Relaxed structures from a DFT study of an adlayer of TiCp on N/Ti-terminated TiN(100)

They can include metastable forms and reference structures, such as a clean host or a free molecule. Learned potentials proposed many of the starting structures, and made any amorphous part.

A slab (C5H5N60Ti61), relaxed in rev-vdW-DF2 with the first 60 atoms held:
131
Lattice="12.3329 0 0 -5.8037 10.882 0 0 0 25" pbc="T T F"
N 0.01 0 6
Ti 7.627 0.363 6
N 2.912 0.726 6
Ti 10.529 1.088 6
N 5.814 1.451 6
Ti 1.098 1.814 6
N 8.716 2.176 6
Ti 4 2.539 6
N -0.715 2.902 6
Ti 6.902 3.265 6
N 2.186 3.627 6
Ti 9.804 3.99 6
N 5.088 4.353 6
Ti 0.373 4.715 6
N 7.99 5.078 6
Ti 3.275 5.441 6
N -1.441 5.804 6
Ti 6.177 6.167 6
N 1.461 6.529 6
Ti -3.255 6.892 6
N 4.363 7.255 6
Ti -0.353 7.617 6
N 7.265 7.98 6
Ti 2.549 8.343 6
N -2.166 8.706 6
Ti 5.451 9.068 6
N 0.736 9.431 6
Ti -3.98 9.794 6
N 3.637 10.156 6
Ti -1.078 10.519 6
Ti 0.01 0 8.115
N 7.627 0.363 8.115
Ti 2.912 0.726 8.115
N 10.529 1.088 8.115
Ti 5.814 1.451 8.115
N 1.098 1.814 8.115
Ti 8.716 2.176 8.115
N 4 2.539 8.115
Ti -0.715 2.902 8.115
N 6.902 3.265 8.115
Ti 2.186 3.627 8.115
N 9.804 3.99 8.115
Ti 5.088 4.353 8.115
N 0.373 4.715 8.115
Ti 7.99 5.078 8.115
N 3.275 5.441 8.115
Ti -1.441 5.804 8.115
N 6.177 6.167 8.115
Ti 1.461 6.529 8.115
N -3.255 6.892 8.115
Ti 4.363 7.255 8.115
N -0.353 7.617 8.115
Ti 7.265 7.98 8.115
N 2.549 8.343 8.115
Ti -2.166 8.706 8.115
N 5.451 9.068 8.115
Ti 0.736 9.431 8.115
N -3.98 9.794 8.115
Ti 3.637 10.156 8.115
N -1.078 10.519 8.115
Ti 1.084 1.811 10.23
N 8.713 2.182 10.216
Ti 4.001 2.533 10.223
Ti 6.895 3.268 10.201
N 2.181 3.619 10.245
Ti 9.81 4 10.208
N 5.084 4.352 10.241
Ti 0.367 4.706 10.225
N 7.991 5.091 10.234
Ti 3.268 5.427 10.216
N -1.437 5.814 10.245
Ti 6.175 6.166 10.208
N 1.458 6.52 10.243
Ti -3.247 6.907 10.215
N 4.361 7.243 10.234
Ti -0.345 7.628 10.226
N 7.269 7.981 10.239
Ti 2.544 8.333 10.208
N -2.16 8.714 10.245
Ti 5.457 9.066 10.203
Ti -3.982 9.8 10.222
N 3.641 10.149 10.218
Ti -1.064 10.521 10.23
Ti 7.654 0.368 10.315
N 2.912 0.725 10.25
Ti 10.502 1.083 10.316
N 5.822 1.452 10.266
N -0.724 2.897 10.266
N 0.744 9.437 10.267
N -5.802 10.881 10.269
Ti 2.911 0.726 12.246
Ti 8.663 2.387 12.236
Ti 2.187 3.615 12.242
Ti 5.085 4.35 12.233
Ti 7.978 5.145 12.223
Ti -1.441 5.82 12.237
Ti 1.462 6.513 12.236
Ti 4.375 7.193 12.228
Ti 7.266 7.983 12.231
Ti -2.166 8.718 12.243
Ti 3.683 9.956 12.232
Ti 5.786 1.461 12.264
Ti -0.701 2.926 12.267
Ti 0.726 9.404 12.27
Ti -5.767 10.864 12.27
N 1.082 1.806 12.408
N 4.004 2.536 12.4
N 6.879 3.313 12.378
N 9.804 4.05 12.382
N 0.367 4.707 12.397
N 3.267 5.423 12.387
N 6.176 6.167 12.387
N -3.247 6.911 12.386
N -0.346 7.625 12.398
N 2.549 8.283 12.375
N 5.472 9.019 12.371
N -3.985 9.797 12.398
N -1.062 10.525 12.408
N 7.701 0.383 12.531
N 10.455 1.068 12.535
Ti 9.077 0.755 14.068
H 8.407 3.454 15.357
C 8.612 2.423 15.632
H 6.566 1.498 15.7
C 7.64 1.4 15.854
H 10.839 2.407 15.938
C 9.888 1.878 15.978
C 8.315 0.231 16.29
C 9.702 0.524 16.364
H 2.053 10.153 16.514
H 4.679 10.709 16.661

A slab (C5H5N60Ti61, net moment 1.7 μB), relaxed in rev-vdW-DF2 with the first 60 atoms held:
131
Lattice="12.3329 0 0 -5.8037 10.882 0 0 0 25" pbc="T T F"
N 0.01 0 6
Ti 7.627 0.363 6
N 2.912 0.726 6
Ti 10.529 1.088 6
N 5.814 1.451 6
Ti 1.098 1.814 6
N 8.716 2.176 6
Ti 4 2.539 6
N -0.715 2.902 6
Ti 6.902 3.265 6
N 2.186 3.627 6
Ti 9.804 3.99 6
N 5.088 4.353 6
Ti 0.373 4.715 6
N 7.99 5.078 6
Ti 3.275 5.441 6
N -1.441 5.804 6
Ti 6.177 6.167 6
N 1.461 6.529 6
Ti -3.255 6.892 6
N 4.363 7.255 6
Ti -0.353 7.617 6
N 7.265 7.98 6
Ti 2.549 8.343 6
N -2.166 8.706 6
Ti 5.451 9.068 6
N 0.736 9.431 6
Ti -3.98 9.794 6
N 3.637 10.156 6
Ti -1.078 10.519 6
Ti 0.01 0 8.115
N 7.627 0.363 8.115
Ti 2.912 0.726 8.115
N 10.529 1.088 8.115
Ti 5.814 1.451 8.115
N 1.098 1.814 8.115
Ti 8.716 2.176 8.115
N 4 2.539 8.115
Ti -0.715 2.902 8.115
N 6.902 3.265 8.115
Ti 2.186 3.627 8.115
N 9.804 3.99 8.115
Ti 5.088 4.353 8.115
N 0.373 4.715 8.115
Ti 7.99 5.078 8.115
N 3.275 5.441 8.115
Ti -1.441 5.804 8.115
N 6.177 6.167 8.115
Ti 1.461 6.529 8.115
N -3.255 6.892 8.115
Ti 4.363 7.255 8.115
N -0.353 7.617 8.115
Ti 7.265 7.98 8.115
N 2.549 8.343 8.115
Ti -2.166 8.706 8.115
N 5.451 9.068 8.115
Ti 0.736 9.431 8.115
N -3.98 9.794 8.115
Ti 3.637 10.156 8.115
N -1.078 10.519 8.115
Ti 7.629 0.362 10.218
N 2.913 0.724 10.245
Ti 10.531 1.075 10.228
N 5.813 1.452 10.243
Ti 1.1 1.816 10.222
N 8.717 2.178 10.244
Ti 3.999 2.54 10.221
N -0.717 2.902 10.245
Ti 6.9 3.26 10.217
N 2.187 3.627 10.246
Ti 9.806 3.994 10.217
N 5.09 4.353 10.246
Ti 0.375 4.715 10.221
N 7.989 5.077 10.244
Ti 3.273 5.439 10.223
N -1.44 5.803 10.243
Ti 6.175 6.18 10.228
N 1.46 6.53 10.245
Ti -3.256 6.893 10.218
Ti -0.355 7.614 10.217
Ti 2.562 8.348 10.228
N -2.166 8.708 10.244
N 0.735 9.429 10.244
Ti -3.993 9.789 10.228
Ti -1.075 10.523 10.217
N 0.011 0.001 10.254
N 4.362 7.254 10.255
N 7.265 7.98 10.255
Ti 5.451 9.069 10.318
N 3.637 10.157 10.256
Ti 2.927 0.722 12.24
Ti 5.814 1.451 12.238
Ti 8.72 2.19 12.238
Ti -0.726 2.914 12.24
Ti 2.187 3.627 12.24
Ti 5.099 4.342 12.24
Ti 7.987 5.064 12.237
Ti -1.441 5.804 12.238
Ti 1.446 6.534 12.24
Ti -2.156 8.716 12.238
Ti 0.725 9.422 12.238
Ti 0.049 0.065 12.285
Ti 4.325 7.191 12.285
Ti 7.33 7.94 12.285
Ti 3.572 10.196 12.286
N 7.619 0.368 12.401
N 10.523 1.116 12.381
N 1.104 1.823 12.403
N 4.002 2.539 12.388
N 6.9 3.264 12.389
N 9.806 3.991 12.389
N 0.372 4.717 12.388
N 3.27 5.433 12.403
N 6.183 6.139 12.382
N -3.246 6.887 12.401
N -0.353 7.616 12.389
N 2.523 8.336 12.382
N 5.451 9.069 12.387
N -3.953 9.801 12.381
N -1.078 10.521 12.389
Ti 5.466 9.069 14.308
H 4.325 7.074 16.309
H 7.02 7.324 16.291
C 4.881 8.008 16.317
C 6.3 8.139 16.317
H 11.103 0.45 16.419
C 4.323 9.318 16.367
C 6.612 9.523 16.367
H 3.264 9.562 16.386
H -4.723 9.954 16.36
C 5.395 10.249 16.398

A slab (C5H5N60Ti61), relaxed in rev-vdW-DF2 with the first 60 atoms held:
131
Lattice="12.3329 0 0 -5.8037 10.882 0 0 0 25" pbc="T T F"
N 0.01 0 6
Ti 7.627 0.363 6
N 2.912 0.726 6
Ti 10.529 1.088 6
N 5.814 1.451 6
Ti 1.098 1.814 6
N 8.716 2.176 6
Ti 4 2.539 6
N -0.715 2.902 6
Ti 6.902 3.265 6
N 2.186 3.627 6
Ti 9.804 3.99 6
N 5.088 4.353 6
Ti 0.373 4.715 6
N 7.99 5.078 6
Ti 3.275 5.441 6
N -1.441 5.804 6
Ti 6.177 6.167 6
N 1.461 6.529 6
Ti -3.255 6.892 6
N 4.363 7.255 6
Ti -0.353 7.617 6
N 7.265 7.98 6
Ti 2.549 8.343 6
N -2.166 8.706 6
Ti 5.451 9.068 6
N 0.736 9.431 6
Ti -3.98 9.794 6
N 3.637 10.156 6
Ti -1.078 10.519 6
Ti 0.01 0 8.115
N 7.627 0.363 8.115
Ti 2.912 0.726 8.115
N 10.529 1.088 8.115
Ti 5.814 1.451 8.115
N 1.098 1.814 8.115
Ti 8.716 2.176 8.115
N 4 2.539 8.115
Ti -0.715 2.902 8.115
N 6.902 3.265 8.115
Ti 2.186 3.627 8.115
N 9.804 3.99 8.115
Ti 5.088 4.353 8.115
N 0.373 4.715 8.115
Ti 7.99 5.078 8.115
N 3.275 5.441 8.115
Ti -1.441 5.804 8.115
N 6.177 6.167 8.115
Ti 1.461 6.529 8.115
N -3.255 6.892 8.115
Ti 4.363 7.255 8.115
N -0.353 7.617 8.115
Ti 7.265 7.98 8.115
N 2.549 8.343 8.115
Ti -2.166 8.706 8.115
N 5.451 9.068 8.115
Ti 0.736 9.431 8.115
N -3.98 9.794 8.115
Ti 3.637 10.156 8.115
N -1.078 10.519 8.115
Ti 7.627 0.369 10.221
N 2.916 0.72 10.215
Ti 10.543 1.091 10.23
Ti 6.888 3.262 10.23
N 2.183 3.634 10.218
Ti 9.806 3.983 10.222
Ti 0.368 4.718 10.203
N 7.984 5.07 10.246
Ti 3.279 5.45 10.208
N -1.445 5.803 10.239
Ti 6.169 6.156 10.226
N 1.462 6.541 10.234
Ti -3.262 6.877 10.215
N 4.366 7.265 10.244
Ti -0.352 7.617 10.208
N 7.26 7.97 10.245
Ti 2.556 8.357 10.215
N -2.167 8.692 10.234
Ti 5.458 9.08 10.227
N 0.74 9.431 10.24
Ti -3.986 9.782 10.207
N 3.644 10.165 10.245
Ti -1.071 10.516 10.202
N 0.019 0.006 10.263
N 5.806 1.449 10.268
Ti 1.126 1.818 10.313
N 8.716 2.176 10.25
Ti 3.974 2.536 10.319
N -0.707 2.903 10.268
N 5.08 4.348 10.268
Ti 2.958 0.509 12.233
Ti 8.716 2.177 12.246
Ti 2.133 3.831 12.235
Ti 7.99 5.065 12.243
Ti -1.443 5.8 12.232
Ti 1.449 6.593 12.228
Ti 4.362 7.272 12.237
Ti 7.263 7.964 12.237
Ti -2.153 8.638 12.225
Ti 0.738 9.433 12.232
Ti 3.638 10.169 12.242
Ti 5.844 1.436 12.268
Ti -0.742 2.916 12.268
Ti 5.098 4.382 12.271
Ti 6.527 10.862 12.265
N 7.623 0.366 12.398
N 10.546 1.095 12.41
N 6.887 3.258 12.408
N 9.808 3.987 12.399
N 0.35 4.764 12.373
N 3.274 5.502 12.377
N 6.169 6.158 12.397
N -3.263 6.872 12.387
N -0.353 7.617 12.388
N 2.557 8.362 12.387
N 5.457 9.076 12.398
N -3.981 9.733 12.383
N -1.056 10.469 12.376
N 1.173 1.832 12.526
N 3.925 2.519 12.536
Ti 2.572 2.153 14.064
H 0.741 0.152 15.608
H -2.41 10.523 15.617
C 2.928 0.608 15.792
C 1.528 0.874 15.819
C 3.601 1.82 16.139
C 1.34 2.24 16.145
H 4.678 1.95 16.225
H 0.385 2.757 16.212
C 2.617 2.832 16.334
H 2.805 3.869 16.599

A slab (C5H5N60Ti61, net moment 1.7 μB), relaxed in rev-vdW-DF2 with the first 60 atoms held:
131
Lattice="12.3329 0 0 -5.8037 10.882 0 0 0 25" pbc="T T F"
N 0.01 0 6
Ti 7.627 0.363 6
N 2.912 0.726 6
Ti 10.529 1.088 6
N 5.814 1.451 6
Ti 1.098 1.814 6
N 8.716 2.176 6
Ti 4 2.539 6
N -0.715 2.902 6
Ti 6.902 3.265 6
N 2.186 3.627 6
Ti 9.804 3.99 6
N 5.088 4.353 6
Ti 0.373 4.715 6
N 7.99 5.078 6
Ti 3.275 5.441 6
N -1.441 5.804 6
Ti 6.177 6.167 6
N 1.461 6.529 6
Ti -3.255 6.892 6
N 4.363 7.255 6
Ti -0.353 7.617 6
N 7.265 7.98 6
Ti 2.549 8.343 6
N -2.166 8.706 6
Ti 5.451 9.068 6
N 0.736 9.431 6
Ti -3.98 9.794 6
N 3.637 10.156 6
Ti -1.078 10.519 6
Ti 0.01 0 8.115
N 7.627 0.363 8.115
Ti 2.912 0.726 8.115
N 10.529 1.088 8.115
Ti 5.814 1.451 8.115
N 1.098 1.814 8.115
Ti 8.716 2.176 8.115
N 4 2.539 8.115
Ti -0.715 2.902 8.115
N 6.902 3.265 8.115
Ti 2.186 3.627 8.115
N 9.804 3.99 8.115
Ti 5.088 4.353 8.115
N 0.373 4.715 8.115
Ti 7.99 5.078 8.115
N 3.275 5.441 8.115
Ti -1.441 5.804 8.115
N 6.177 6.167 8.115
Ti 1.461 6.529 8.115
N -3.255 6.892 8.115
Ti 4.363 7.255 8.115
N -0.353 7.617 8.115
Ti 7.265 7.98 8.115
N 2.549 8.343 8.115
Ti -2.166 8.706 8.115
N 5.451 9.068 8.115
Ti 0.736 9.431 8.115
N -3.98 9.794 8.115
Ti 3.637 10.156 8.115
N -1.078 10.519 8.115
Ti 7.629 0.362 10.218
N 2.913 0.724 10.245
Ti 10.531 1.075 10.228
N 5.813 1.451 10.243
Ti 1.1 1.816 10.223
N 8.717 2.178 10.244
Ti 3.999 2.54 10.221
N -0.717 2.902 10.245
Ti 6.9 3.26 10.217
N 2.187 3.627 10.246
Ti 9.806 3.994 10.217
N 5.09 4.353 10.245
Ti 0.374 4.715 10.221
N 7.989 5.077 10.244
Ti 3.273 5.439 10.222
N -1.44 5.803 10.243
Ti 6.174 6.18 10.228
N 1.46 6.53 10.245
Ti -3.256 6.893 10.218
Ti -0.355 7.614 10.217
Ti 2.562 8.347 10.228
N -2.166 8.707 10.244
N 0.735 9.429 10.244
Ti -3.993 9.789 10.228
Ti -1.075 10.523 10.217
N 0.011 0.001 10.255
N 4.362 7.254 10.255
N 7.265 7.98 10.255
Ti 5.451 9.068 10.318
N 3.637 10.157 10.256
Ti 2.927 0.721 12.24
Ti 5.814 1.451 12.238
Ti 8.719 2.19 12.238
Ti -0.726 2.913 12.24
Ti 2.187 3.627 12.24
Ti 5.099 4.341 12.24
Ti 7.986 5.064 12.238
Ti -1.441 5.804 12.238
Ti 1.446 6.533 12.24
Ti -2.155 8.715 12.237
Ti 0.725 9.421 12.238
Ti 0.048 0.064 12.285
Ti 4.324 7.19 12.285
Ti 7.331 7.941 12.285
Ti 3.572 10.195 12.286
N 7.619 0.368 12.401
N 10.523 1.115 12.382
N 1.104 1.822 12.403
N 4.001 2.538 12.388
N 6.9 3.263 12.39
N 9.806 3.991 12.389
N 0.372 4.716 12.388
N 3.269 5.432 12.403
N 6.183 6.139 12.381
N -3.246 6.887 12.401
N -0.353 7.615 12.389
N 2.522 8.335 12.381
N 5.451 9.068 12.386
N -3.953 9.801 12.381
N -1.078 10.521 12.389
Ti 5.459 9.068 14.308
H 0.01 0.25 16.273
H -4.578 8.717 16.319
C 6.682 8.894 16.334
C 4.634 9.946 16.337
C 6.042 10.166 16.298
H 3.865 10.715 16.335
H 5.84 6.822 16.413
C 5.674 7.897 16.396
H 3.444 8.05 16.423
C 4.413 8.543 16.398

A slab (C5H5N60Ti61, net moment 1.7 μB), relaxed in rev-vdW-DF2 with the first 60 atoms held:
131
Lattice="12.3329 0 0 -5.8037 10.882 0 0 0 25" pbc="T T F"
N 0.01 0 6
Ti 7.627 0.363 6
N 2.912 0.726 6
Ti 10.529 1.088 6
N 5.814 1.451 6
Ti 1.098 1.814 6
N 8.716 2.176 6
Ti 4 2.539 6
N -0.715 2.902 6
Ti 6.902 3.265 6
N 2.186 3.627 6
Ti 9.804 3.99 6
N 5.088 4.353 6
Ti 0.373 4.715 6
N 7.99 5.078 6
Ti 3.275 5.441 6
N -1.441 5.804 6
Ti 6.177 6.167 6
N 1.461 6.529 6
Ti -3.255 6.892 6
N 4.363 7.255 6
Ti -0.353 7.617 6
N 7.265 7.98 6
Ti 2.549 8.343 6
N -2.166 8.706 6
Ti 5.451 9.068 6
N 0.736 9.431 6
Ti -3.98 9.794 6
N 3.637 10.156 6
Ti -1.078 10.519 6
Ti 0.01 0 8.115
N 7.627 0.363 8.115
Ti 2.912 0.726 8.115
N 10.529 1.088 8.115
Ti 5.814 1.451 8.115
N 1.098 1.814 8.115
Ti 8.716 2.176 8.115
N 4 2.539 8.115
Ti -0.715 2.902 8.115
N 6.902 3.265 8.115
Ti 2.186 3.627 8.115
N 9.804 3.99 8.115
Ti 5.088 4.353 8.115
N 0.373 4.715 8.115
Ti 7.99 5.078 8.115
N 3.275 5.441 8.115
Ti -1.441 5.804 8.115
N 6.177 6.167 8.115
Ti 1.461 6.529 8.115
N -3.255 6.892 8.115
Ti 4.363 7.255 8.115
N -0.353 7.617 8.115
Ti 7.265 7.98 8.115
N 2.549 8.343 8.115
Ti -2.166 8.706 8.115
N 5.451 9.068 8.115
Ti 0.736 9.431 8.115
N -3.98 9.794 8.115
Ti 3.637 10.156 8.115
N -1.078 10.519 8.115
N 0.011 -0.001 10.243
Ti 7.625 0.376 10.228
N 2.911 0.727 10.245
Ti 10.528 1.089 10.218
Ti 1.096 1.81 10.217
Ti 4.013 2.544 10.228
N -0.715 2.904 10.244
N 2.186 3.625 10.244
Ti 9.791 3.986 10.228
Ti 0.376 4.719 10.217
Ti 3.276 5.44 10.218
N -1.44 5.803 10.245
Ti 6.178 6.153 10.228
N 1.46 6.53 10.243
Ti -3.253 6.894 10.222
N 4.364 7.256 10.244
Ti -0.354 7.618 10.221
N 7.263 7.98 10.245
Ti 2.547 8.339 10.217
N -2.166 8.706 10.246
Ti 5.453 9.072 10.217
N 0.737 9.431 10.245
Ti -3.978 9.793 10.221
N 3.636 10.155 10.244
Ti -1.079 10.517 10.223
N 5.813 1.45 10.255
N 8.716 2.176 10.255
Ti 6.902 3.265 10.318
N 5.088 4.353 10.256
N 7.991 5.079 10.254
Ti 0.01 0 12.238
Ti 2.897 0.73 12.24
Ti -0.705 2.912 12.238
Ti 2.176 3.618 12.238
Ti -1.425 5.8 12.24
Ti 1.461 6.529 12.238
Ti 4.367 7.269 12.238
Ti 7.254 7.992 12.24
Ti -2.166 8.706 12.24
Ti 0.746 9.42 12.24
Ti 3.634 10.143 12.238
Ti 5.776 1.387 12.285
Ti 8.781 2.137 12.285
Ti 5.022 4.392 12.286
Ti 8.029 5.143 12.285
N 7.633 0.336 12.382
N 10.538 1.083 12.401
N 1.098 1.812 12.389
N 3.974 2.532 12.381
N 6.902 3.265 12.386
N 9.831 3.998 12.381
N 0.373 4.718 12.389
N 3.266 5.446 12.401
N 6.171 6.194 12.381
N -3.249 6.901 12.403
N -0.351 7.617 12.388
N 2.547 8.342 12.389
N 5.453 9.07 12.389
N -3.981 9.795 12.388
N -1.083 10.511 12.403
Ti 6.911 3.265 14.308
H 6.062 1.121 16.307
H 8.694 1.754 16.271
C 6.479 2.125 16.318
C 7.866 2.458 16.299
H 8.899 4.448 16.347
C 5.74 3.339 16.384
H 4.657 3.428 16.406
C 7.974 3.876 16.354
C 6.664 4.415 16.407
H 6.41 5.473 16.432

A slab (C10H10N60Ti62), relaxed in rev-vdW-DF2 with the first 60 atoms held:
142
Lattice="12.3329 0 0 -5.8037 10.882 0 0 0 25" pbc="T T F"
N 0.01 0 6
Ti 7.627 0.363 6
N 2.912 0.726 6
Ti 10.529 1.088 6
N 5.814 1.451 6
Ti 1.098 1.814 6
N 8.716 2.176 6
Ti 4 2.539 6
N -0.715 2.902 6
Ti 6.902 3.265 6
N 2.186 3.627 6
Ti 9.804 3.99 6
N 5.088 4.353 6
Ti 0.373 4.715 6
N 7.99 5.078 6
Ti 3.275 5.441 6
N -1.441 5.804 6
Ti 6.177 6.167 6
N 1.461 6.529 6
Ti -3.255 6.892 6
N 4.363 7.255 6
Ti -0.353 7.617 6
N 7.265 7.98 6
Ti 2.549 8.343 6
N -2.166 8.706 6
Ti 5.451 9.068 6
N 0.736 9.431 6
Ti -3.98 9.794 6
N 3.637 10.156 6
Ti -1.078 10.519 6
Ti 0.01 0 8.115
N 7.627 0.363 8.115
Ti 2.912 0.726 8.115
N 10.529 1.088 8.115
Ti 5.814 1.451 8.115
N 1.098 1.814 8.115
Ti 8.716 2.176 8.115
N 4 2.539 8.115
Ti -0.715 2.902 8.115
N 6.902 3.265 8.115
Ti 2.186 3.627 8.115
N 9.804 3.99 8.115
Ti 5.088 4.353 8.115
N 0.373 4.715 8.115
Ti 7.99 5.078 8.115
N 3.275 5.441 8.115
Ti -1.441 5.804 8.115
N 6.177 6.167 8.115
Ti 1.461 6.529 8.115
N -3.255 6.892 8.115
Ti 4.363 7.255 8.115
N -0.353 7.617 8.115
Ti 7.265 7.98 8.115
N 2.549 8.343 8.115
Ti -2.166 8.706 8.115
N 5.451 9.068 8.115
Ti 0.736 9.431 8.115
N -3.98 9.794 8.115
Ti 3.637 10.156 8.115
N -1.078 10.519 8.115
N 0.009 0.004 10.244
Ti 7.627 0.363 10.21
N 2.913 0.722 10.244
Ti 10.534 1.089 10.212
N 5.814 1.451 10.241
Ti 1.105 1.812 10.222
N 8.717 2.175 10.241
Ti 3.994 2.546 10.224
N -0.714 2.904 10.243
Ti 6.902 3.279 10.224
Ti 9.794 3.994 10.223
N 5.088 4.352 10.249
Ti 0.388 4.721 10.221
N -1.441 5.804 10.236
Ti -3.269 6.887 10.221
N 4.363 7.256 10.249
Ti -0.343 7.614 10.223
Ti 2.549 8.329 10.224
N -2.168 8.704 10.243
Ti 5.457 9.062 10.223
N 0.734 9.433 10.241
Ti -3.986 9.796 10.222
N 3.637 10.157 10.241
Ti -1.083 10.519 10.212
N 2.187 3.628 10.259
N 7.986 5.08 10.251
Ti 3.283 5.442 10.329
Ti 6.169 6.165 10.329
N 1.466 6.527 10.251
N 7.264 7.98 10.259
Ti 0.001 0.011 12.24
Ti 2.921 0.715 12.24
Ti 5.82 1.417 12.234
Ti 8.714 2.164 12.23
Ti -0.731 2.902 12.234
Ti -1.441 5.804 12.22
Ti -2.151 8.706 12.234
Ti 0.738 9.444 12.23
Ti 3.631 10.19 12.234
Ti 2.136 3.573 12.286
Ti 5.112 4.236 12.314
Ti 8.049 5.057 12.296
Ti 1.403 6.551 12.296
Ti 4.34 7.372 12.313
Ti 7.315 8.034 12.286
N 7.627 0.363 12.389
N 10.53 1.092 12.387
N 1.092 1.81 12.4
N 4.003 2.507 12.403
N 6.912 3.234 12.379
N 9.813 3.982 12.387
N 0.353 4.705 12.372
N 3.273 5.441 12.391
N 6.178 6.167 12.391
N -3.235 6.903 12.372
N -0.362 7.626 12.386
N 2.539 8.374 12.379
N 5.448 9.1 12.403
N -3.974 9.798 12.4
N -1.079 10.516 12.387
Ti 3.437 5.447 14.337
Ti 6.015 6.164 14.337
H 8.888 4.809 14.469
H 0.565 6.803 14.468
C 8.053 5.202 15.06
C 1.401 6.413 15.059
H 6.826 3.366 15.447
H 0.802 4.272 15.403
H -3.681 7.344 15.394
H 2.629 8.25 15.437
C 1.481 5.094 15.615
C 7.973 6.523 15.611
C 2.432 7.202 15.647
C 7.023 4.415 15.653
C 2.556 5.089 16.54
C 6.899 6.532 16.537
C 6.309 5.237 16.557
C 3.147 6.384 16.554
H 2.888 4.228 17.119
H 6.568 7.395 17.112
H 5.479 4.916 17.179
H 3.977 6.707 17.174

A slab (C10H10N60Ti62), relaxed in rev-vdW-DF2 with the first 60 atoms held:
142
Lattice="12.3329 0 0 -5.8037 10.882 0 0 0 25" pbc="T T F"
N 0.01 0 6
Ti 7.627 0.363 6
N 2.912 0.726 6
Ti 10.529 1.088 6
N 5.814 1.451 6
Ti 1.098 1.814 6
N 8.716 2.176 6
Ti 4 2.539 6
N -0.715 2.902 6
Ti 6.902 3.265 6
N 2.186 3.627 6
Ti 9.804 3.99 6
N 5.088 4.353 6
Ti 0.373 4.715 6
N 7.99 5.078 6
Ti 3.275 5.441 6
N -1.441 5.804 6
Ti 6.177 6.167 6
N 1.461 6.529 6
Ti -3.255 6.892 6
N 4.363 7.255 6
Ti -0.353 7.617 6
N 7.265 7.98 6
Ti 2.549 8.343 6
N -2.166 8.706 6
Ti 5.451 9.068 6
N 0.736 9.431 6
Ti -3.98 9.794 6
N 3.637 10.156 6
Ti -1.078 10.519 6
Ti 0.01 0 8.115
N 7.627 0.363 8.115
Ti 2.912 0.726 8.115
N 10.529 1.088 8.115
Ti 5.814 1.451 8.115
N 1.098 1.814 8.115
Ti 8.716 2.176 8.115
N 4 2.539 8.115
Ti -0.715 2.902 8.115
N 6.902 3.265 8.115
Ti 2.186 3.627 8.115
N 9.804 3.99 8.115
Ti 5.088 4.353 8.115
N 0.373 4.715 8.115
Ti 7.99 5.078 8.115
N 3.275 5.441 8.115
Ti -1.441 5.804 8.115
N 6.177 6.167 8.115
Ti 1.461 6.529 8.115
N -3.255 6.892 8.115
Ti 4.363 7.255 8.115
N -0.353 7.617 8.115
Ti 7.265 7.98 8.115
N 2.549 8.343 8.115
Ti -2.166 8.706 8.115
N 5.451 9.068 8.115
Ti 0.736 9.431 8.115
N -3.98 9.794 8.115
Ti 3.637 10.156 8.115
N -1.078 10.519 8.115
Ti 7.611 0.367 10.221
N 2.909 0.725 10.249
Ti 10.534 1.087 10.214
Ti 1.1 1.805 10.219
N 8.715 2.176 10.24
Ti 4.006 2.526 10.224
N -0.716 2.903 10.24
Ti 6.893 3.253 10.23
N 2.188 3.628 10.24
Ti 9.804 3.988 10.216
N 5.089 4.357 10.245
Ti 0.373 4.716 10.209
N 7.99 5.074 10.245
Ti 3.275 5.443 10.216
N -1.442 5.803 10.24
Ti 6.186 6.178 10.23
N 1.461 6.528 10.24
Ti -3.261 6.905 10.224
N 4.363 7.255 10.24
Ti -0.355 7.626 10.219
Ti 2.544 8.344 10.214
N -2.164 8.706 10.249
Ti 5.467 9.064 10.221
N 3.637 10.156 10.243
N 0.012 -0.001 10.259
N 5.809 1.447 10.253
N 7.269 7.984 10.252
N 0.734 9.432 10.259
Ti -3.972 9.792 10.333
Ti -1.087 10.521 10.332
Ti 8.737 2.172 12.23
Ti -0.712 2.91 12.235
Ti 2.177 3.662 12.234
Ti 5.078 4.369 12.232
Ti 8.001 5.062 12.233
Ti -1.431 5.77 12.234
Ti 1.457 6.521 12.235
Ti 4.341 7.259 12.23
Ti 3.637 10.156 12.231
Ti 12.274 0.025 12.282
Ti 2.874 0.841 12.315
Ti 5.856 1.496 12.303
Ti 7.223 7.934 12.303
Ti -2.129 8.59 12.315
Ti 0.804 9.406 12.282
N 7.648 0.366 12.375
N 10.525 1.093 12.4
N 1.087 1.842 12.399
N 3.995 2.574 12.381
N 6.911 3.276 12.385
N 9.805 3.985 12.386
N 0.373 4.716 12.388
N 3.274 5.446 12.387
N 6.167 6.154 12.384
N -3.249 6.858 12.382
N -0.342 7.589 12.399
N 2.553 8.338 12.4
N 5.43 9.065 12.374
N -3.981 9.795 12.391
N -1.078 10.519 12.391
Ti -3.839 9.849 14.336
Ti -1.226 10.469 14.336
H 6.483 2.117 14.478
H 6.617 7.296 14.477
C 5.921 1.385 15.069
C 7.163 8.041 15.067
H 3.976 2.44 15.433
H 5.619 9.643 15.397
H 1.639 10.648 15.424
H -3.215 7.012 15.457
C 6.46 0.181 15.632
C 4.637 1.604 15.649
C 6.605 9.241 15.617
C -3.888 7.841 15.661
C -4.789 9.763 16.542
C 4.38 0.549 16.556
C -3.654 8.905 16.565
C -0.299 10.56 16.551
H -0.196 9.644 17.132
H -4.91 10.681 17.115
H 3.49 0.45 17.17
H -2.772 9.02 17.187
